Relaxed surfaces of HfTaC2 (R-3m)

Miller indices refer to the conventional cell with roughly a = 3.2 Å, c = 15.8 Å. A slab's termination, or an adsorbate's site, needn't be the most stable one. Unless it was free, the lattice is the bulk crystal's, which may come from another functional.

A (10-14) slab (8 C, 4 Hf and 4 Ta atoms), relaxed in RPBE:
16
Lattice="3.2333 0 0 0 6.4835 0 0 0 21.9279" pbc="T T F"
C 0 3.334 7.486
C 0 6.456 7.515
Hf 1.617 1.644 7.59
Ta 1.617 4.896 7.689
C 1.617 1.605 9.799
C 1.617 4.916 9.758
Ta 0 0.049 9.868
Hf 0 3.232 9.86
C 0 0.041 12.129
Ta 1.617 1.598 12.06
Hf 1.617 4.898 12.067
C 0 3.214 12.17
Ta 0 3.234 14.239
Hf 0 0.002 14.338
C 1.617 1.674 14.413
C 1.617 4.796 14.442

A (10-14) slab with CO added as an adsorbate (17 C, 8 Hf, 1 O and 8 Ta atoms), relaxed in RPBE with the first 16 atoms held:
34
Lattice="6.4666 0 0 0 6.4835 0 0 0 21.9279" pbc="T T F"
C 0 3.334 6.236
C 3.233 3.334 6.236
Hf 1.617 1.644 6.34
Hf 4.85 1.644 6.34
C 0 6.456 6.265
C 3.233 6.456 6.265
Ta 1.617 4.896 6.439
Ta 4.85 4.896 6.439
C 1.617 1.605 8.549
C 4.85 1.605 8.549
C 1.617 4.916 8.508
C 4.85 4.916 8.508
Ta 0 0.049 8.618
Ta 3.233 0.049 8.618
Hf 0 3.232 8.61
Hf 3.233 3.232 8.61
Ta 1.627 1.587 10.814
Ta 4.839 1.587 10.814
Hf 1.625 4.907 10.822
Hf 4.841 4.907 10.822
C 0 0.04 10.882
C 3.233 0.04 10.859
C 0 3.213 10.914
C 3.233 3.213 10.921
Ta 0 3.236 12.981
Ta 3.233 3.226 12.988
Hf 0 0.006 13.086
C 1.612 1.681 13.164
C 4.855 1.681 13.164
C 1.606 4.786 13.191
C 4.86 4.786 13.191
Hf 3.233 6.482 13.158
C 3.229 6.268 15.512
O 3.225 6.122 16.651

A (10-14) slab with CO added as an adsorbate (17 C, 8 Hf, 1 O and 8 Ta atoms), relaxed in RPBE with the first 16 atoms held:
34
Lattice="6.4666 0 0 0 6.4835 0 0 0 21.9279" pbc="T T F"
C 0 3.334 6.236
C 3.233 3.334 6.236
Hf 1.617 1.644 6.34
Hf 4.85 1.644 6.34
C 0 6.456 6.265
C 3.233 6.456 6.265
Ta 1.617 4.896 6.439
Ta 4.85 4.896 6.439
C 1.617 1.605 8.549
C 4.85 1.605 8.549
C 1.617 4.916 8.508
C 4.85 4.916 8.508
Ta 0 0.049 8.618
Ta 3.233 0.049 8.618
Hf 0 3.232 8.61
Hf 3.233 3.232 8.61
Ta 1.596 1.618 10.82
Ta 4.87 1.618 10.82
Hf 1.601 4.878 10.826
Hf 4.865 4.878 10.826
C 0 0.041 10.883
C 3.233 0.043 10.864
C 0 3.213 10.878
C 3.233 3.215 10.923
Ta 3.233 3.232 12.992
Hf 0 0.007 13.084
Hf 3.233 0.001 13.071
Ta 0 3.234 13.068
C 1.628 1.665 13.165
C 4.838 1.665 13.165
C 1.631 4.809 13.193
C 4.835 4.809 13.193
C 0.004 3.296 15.311
O 0.007 3.333 16.461
